Relaxed crystal structures

LiBeNbO3 (P3m1), relaxed in r2SCAN:
{"group": "P3m1", "cell": {"a": 2.846, "c": 7.488}, "sites": [["Nb", "1b", "1/3", "2/3", 0], ["O", "1a", 0, 0, 0.1752], ["Be", "1a", 0, 0, 0.3929], ["O", "1b", "1/3", "2/3", 0.4649], ["Li", "1c", "2/3", "1/3", 0.6518], ["O", "1a", 0, 0, 0.8206]]}

Li2BeNb2O5 (R3m), relaxed in r2SCAN:
{"group": "R3m", "cell": {"a": 2.872, "c": 38.084}, "sites": [["Nb", "3a", 0, 0, 0.3333], ["O", "3a", 0, 0, 0.0342], ["Be", "3a", 0, 0, 0.0768], ["O", "3a", 0, 0, 0.7576], ["Li", "3a", 0, 0, 0.4607], ["O", "3a", 0, 0, 0.1608], ["Nb", "3a", 0, 0, 0.8625], ["O", "3a", 0, 0, 0.2308], ["Li", "3a", 0, 0, 0.5981], ["O", "3a", 0, 0, 0.965]]}

Li2Be7Nb2O11 (P3m1), relaxed in r2SCAN:
{"group": "P3m1", "cell": {"a": 2.788, "c": 25.783}, "sites": [["Nb", "1b", "1/3", "2/3", 0], ["O", "1a", 0, 0, 0.0517], ["Be", "1a", 0, 0, 0.1148], ["O", "1c", "2/3", "1/3", 0.1347], ["Be", "1c", "2/3", "1/3", 0.1985], ["O", "1b", "1/3", "2/3", 0.2188], ["Be", "1b", "1/3", "2/3", 0.2827], ["O", "1a", 0, 0, 0.3026], ["Be", "1a", 0, 0, 0.3662], ["O", "1b", "1/3", "2/3", 0.3863], ["Be", "1b", "1/3", "2/3", 0.4499], ["O", "1a", 0, 0, 0.47], ["Be", "1a", 0, 0, 0.5336], ["O", "1b", "1/3", "2/3", 0.5536], ["Be", "1b", "1/3", "2/3", 0.617], ["O", "1a", 0, 0, 0.6387], ["Li", "1c", "2/3", "1/3", 0.6927], ["O", "1b", "1/3", "2/3", 0.742], ["Nb", "1a", 0, 0, 0.7948], ["O", "1b", "1/3", "2/3", 0.8474], ["Li", "1c", "2/3", "1/3", 0.8978], ["O", "1a", 0, 0, 0.9472]]}

Li2Be7Nb2O11 (R3m), relaxed in r2SCAN:
{"group": "R3m", "cell": {"a": 2.789, "c": 77.255}, "sites": [["Nb", "3a", 0, 0, 0.3333], ["O", "3a", 0, 0, 0.0172], ["Be", "3a", 0, 0, 0.0383], ["O", "3a", 0, 0, 0.7115], ["Be", "3a", 0, 0, 0.7327], ["O", "3a", 0, 0, 0.0727], ["Be", "3a", 0, 0, 0.094], ["O", "3a", 0, 0, 0.7673], ["Be", "3a", 0, 0, 0.7886], ["O", "3a", 0, 0, 0.1285], ["Be", "3a", 0, 0, 0.1498], ["O", "3a", 0, 0, 0.8231], ["Be", "3a", 0, 0, 0.8444], ["O", "3a", 0, 0, 0.1843], ["Be", "3a", 0, 0, 0.2055], ["O", "3a", 0, 0, 0.8794], ["Li", "3a", 0, 0, 0.5642], ["O", "3a", 0, 0, 0.2472], ["Nb", "3a", 0, 0, 0.9315], ["O", "3a", 0, 0, 0.2824], ["Li", "3a", 0, 0, 0.6326], ["O", "3a", 0, 0, 0.9823]]}

LiCuO (I4/mmm), relaxed in HSEsol:
{"group": "I4/mmm", "cell": {"a": 8.37, "c": 3.789}, "sites": [["Cu", "8h", 0.1577, 0.1577, 0], ["O", "8i", 0.3084, 0, 0], ["Li", "8j", 0.1465, 0.5, 0]]}

Li3CuO2 (I-42d), relaxed in r2SCAN:
{"group": "I-42d", "cell": {"a": 4.727, "c": 9.427}, "sites": [["Cu", "4a", 0, 0, 0], ["Li", "4b", 0, 0, 0.5], ["Li", "8c", 0, 0, 0.2514], ["O", "8d", 0.2722, 0.25, 0.125]]}
